Relaxed structures: CuZn(110) on ZrO2-ended BaZrO3(001) (cubic perovskite structure)

The metal film is strained to fit the substrate, and the learned potential PET-MAD placed it. DFT then relaxed the substrate's upper half and the film's two nearest planes, with the rest of the film rigid.

The strained film alone (24 Cu and 24 Zn atoms), relaxed in r2SCAN+rVV10:
48
Lattice="4.1933 4.1933 0 -8.3866 8.3866 0 0 0 26.1741" pbc="T T F"
Zn -1.034 3.141 14.335
Zn 1.04 5.217 14.336
Zn -3.845 5.923 14.327
Zn -1.753 8.024 14.34
Zn -6.64 8.719 14.327
Zn -4.537 10.811 14.337
Cu 1.407 2.772 14.587
Cu 3.492 4.883 14.575
Cu -1.405 5.581 14.587
Cu 0.708 7.669 14.575
Cu -4.197 8.367 14.598
Cu -2.091 10.472 14.594
Cu 0.003 4.179 16.495
Cu 2.099 6.275 16.478
Cu -2.791 6.973 16.493
Cu -0.698 9.073 16.479
Cu -5.59 9.772 16.494
Cu -3.489 11.865 16.478
Zn 0.349 1.73 16.566
Zn 2.452 3.831 16.565
Zn -2.446 4.526 16.567
Zn -0.345 6.628 16.564
Zn -5.24 7.323 16.576
Zn -3.142 9.421 16.572
Cu 1.4 2.781 18.577
Zn -1.046 3.13 18.577
Cu 3.497 4.877 18.577
Zn 1.051 5.227 18.577
Cu -1.395 5.576 18.577
Zn -3.841 5.925 18.577
Cu 0.701 7.673 18.577
Zn -1.745 8.022 18.577
Cu -4.191 8.372 18.577
Zn -6.637 8.721 18.577
Cu -2.094 10.468 18.577
Zn -4.54 10.818 18.577
Zn 0.352 1.732 20.632
Zn 2.448 3.829 20.632
Cu 0.002 4.178 20.632
Zn -2.444 4.528 20.632
Cu 2.099 6.275 20.632
Zn -0.347 6.624 20.632
Cu -2.793 6.974 20.632
Zn -5.239 7.323 20.632
Cu -0.696 9.07 20.632
Zn -3.143 9.42 20.632
Cu -5.589 9.769 20.632
Cu -3.492 11.866 20.632

The substrate's slab alone (8 Ba, 24 O and 8 Zr atoms), relaxed in r2SCAN+rVV10:
40
Lattice="4.1933 4.1933 0 -8.3866 8.3866 0 0 0 26.1741" pbc="T T F"
O -2.095 2.1 5.5
O 2.098 2.1 5.5
O -6.288 6.293 5.5
O -2.095 6.293 5.5
Ba -0.001 4.19 5.616
Ba -4.195 8.383 5.616
Ba -0.001 8.383 5.616
Ba -4.195 12.576 5.616
Zr -2.097 2.097 7.541
O 0 2.097 7.541
Zr 2.097 2.097 7.541
O -2.097 4.193 7.541
O 2.097 4.193 7.541
Zr -6.29 6.29 7.541
O -4.193 6.29 7.541
Zr -2.097 6.29 7.541
O 0 6.29 7.541
O -6.29 8.387 7.541
O -2.097 8.387 7.541
O -4.193 10.483 7.541
O 2.096 2.096 9.697
O -2.098 6.289 9.697
O 2.096 6.289 9.697
O -2.098 10.482 9.697
Ba 0 4.193 9.779
Ba 4.193 4.193 9.779
Ba -4.194 8.386 9.779
Ba 0 8.386 9.779
O -0.001 2.095 11.703
Zr 2.096 2.095 11.671
O -2.098 4.192 11.702
O 2.095 4.192 11.702
O -4.194 6.288 11.703
Zr -2.098 6.288 11.671
O -0.001 6.288 11.703
Zr 2.096 6.288 11.671
O -6.292 8.385 11.702
O -2.098 8.385 11.702
O -4.194 10.482 11.703
Zr -2.098 10.482 11.671

The strained film alone (24 Cu and 24 Zn atoms), relaxed in r2SCAN+rVV10:
48
Lattice="4.1933 4.1933 0 -8.3866 8.3866 0 0 0 26.1741" pbc="T T F"
Zn -0.284 3.352 13.69
Zn 1.813 5.449 13.69
Zn -3.079 6.148 13.69
Zn -0.983 8.244 13.69
Zn -5.875 8.943 13.69
Zn -3.778 11.04 13.69
Cu 0.065 0.905 13.898
Cu 2.162 3.001 13.898
Cu -2.73 3.7 13.898
Cu -0.633 5.797 13.898
Cu -5.526 6.496 13.898
Cu -3.429 8.592 13.898
Zn 1.11 1.956 15.906
Cu -1.336 2.304 15.858
Zn 3.206 4.052 15.906
Cu 0.761 4.401 15.858
Zn -1.686 4.751 15.906
Cu -4.131 5.1 15.858
Zn 0.411 6.848 15.906
Cu -2.034 7.196 15.858
Zn -4.481 7.547 15.906
Cu -6.927 7.895 15.858
Zn -2.385 9.643 15.906
Cu -4.83 9.992 15.858
Cu 0.062 0.906 17.932
Cu 2.158 3.003 17.932
Zn -0.288 3.352 17.932
Cu -2.734 3.702 17.932
Zn 1.809 5.449 17.932
Cu -0.637 5.798 17.932
Zn -3.083 6.148 17.932
Cu -5.529 6.497 17.932
Zn -0.987 8.244 17.932
Cu -3.433 8.594 17.932
Zn -5.879 8.943 17.932
Zn -3.782 11.04 17.932
Zn 1.11 1.954 19.987
Cu -1.336 2.304 19.988
Zn 3.207 4.051 19.987
Cu 0.76 4.4 19.988
Zn -1.686 4.75 19.987
Cu -4.132 5.099 19.988
Zn 0.411 6.846 19.987
Cu -2.035 7.196 19.988
Zn -4.481 7.545 19.987
Cu -6.927 7.895 19.988
Zn -2.385 9.642 19.987
Cu -4.831 9.992 19.988
